Relaxed structures from a DFT study of a free-standing (100) film of 6 cation layers cut from θ (C2/m) Al2O3; indexed on a 11.8 × 2.9 × 5.6 Å cell, at +2% biaxial strain, bare

They can include metastable forms, forms that only their symmetry keeps from distorting, and reference structures, such as a clean host or a free molecule. Many lattices were held, and may come from another functional. Learned potentials proposed many of the starting structures, and made any amorphous part.

A bulk crystal (Al2O3), relaxed in r2SCAN+rVV10 with the lattice of the film's plane held:
{"group": "C2/m", "cell": {"a": 11.559, "b": 2.962, "c": 5.722, "beta": 104.82}, "sites": [["Al", "4i", 0.0934, 0, 0.7988], ["Al", "4i", 0.1574, 0.5, 0.3174], ["O", "4i", 0.0079, 0.5, 0.7459], ["O", "4i", 0.1618, 0, 0.1125], ["O", "4i", 0.1723, 0, 0.5644]]}

A film (12 Al and 18 O atoms), relaxed in r2SCAN+rVV10:
30
Lattice="2.9618 0 0 0 5.7221 0 0 0 28.9" pbc="T T F"
O 1.456 1.402 6.977
O 1.456 3.865 6.998
Al 2.937 2.629 7.23
Al 1.456 5.499 7.759
O 2.937 5.515 8.742
O 2.937 2.609 9.039
Al 1.456 2.646 9.981
Al 2.937 5.423 10.608
O 1.456 4.246 10.707
O 1.456 1.047 10.796
O 2.937 5.593 12.536
O 2.937 2.416 12.626
Al 1.456 1.216 12.702
Al 2.937 4.009 13.395
O 1.456 4.052 14.352
O 1.456 1.114 14.548
Al 2.937 1.157 15.505
Al 1.456 3.95 16.198
O 2.937 2.751 16.274
O 2.937 5.295 16.364
O 1.456 4.119 18.104
O 1.456 0.92 18.193
Al 2.937 5.465 18.292
Al 1.456 2.521 18.919
O 2.937 2.557 19.861
O 2.937 5.374 20.158
Al 1.456 5.389 21.141
Al 2.937 2.537 21.67
O 1.456 1.301 21.902
O 1.456 3.764 21.923
